Relaxed crystal structures

ZrZn2 (Fd-3m), relaxed in PBEsol:
{"group": "Fd-3m", "origin": 2, "cell": {"a": 7.285}, "sites": [["Zr", "8a", 0.125, 0.125, 0.125], ["Zn", "16d", 0.5, 0.5, 0.5]]}

ZrBeZn (P63/mmc), relaxed in r2SCAN:
{"group": "P6_3/mmc", "cell": {"a": 4.029, "c": 6.544}, "sites": [["Zr", "2a", 0, 0, 0], ["Zn", "2c", "1/3", "2/3", 0.25], ["Be", "2d", "1/3", "2/3", 0.75]]}

ZrBeZn (P63mc), relaxed in r2SCAN:
{"group": "P6_3mc", "cell": {"a": 4.026, "c": 6.55}, "sites": [["Zr", "2a", 0, 0, 0], ["Zn", "2b", "1/3", "2/3", 0.2679], ["Be", "2b", "1/3", "2/3", 0.7231]]}

LiTi2Zn2Al (P4/mmm), relaxed in r2SCAN:
{"group": "P4/mmm", "cell": {"a": 2.829, "c": 11.364}, "sites": [["Al", "1a", 0, 0, 0], ["Ti", "2h", 0.5, 0.5, 0.1787], ["Zn", "2g", 0, 0, 0.3482], ["Li", "1d", 0.5, 0.5, 0.5]]}

LiTi2Zn2Al (P4/mmm), relaxed in PBEsol:
{"group": "P4/mmm", "cell": {"a": 2.799, "c": 11.313}, "sites": [["Al", "1a", 0, 0, 0], ["Ti", "2h", 0.5, 0.5, 0.1745], ["Zn", "2g", 0, 0, 0.3447], ["Li", "1d", 0.5, 0.5, 0.5]]}

ZnAl2 (Immm), relaxed in r2SCAN:
{"group": "Immm", "cell": {"a": 2.824, "b": 8.473, "c": 3.917}, "sites": [["Zn", "2a", 0, 0, 0], ["Al", "4g", 0, 0.3347, 0]]}
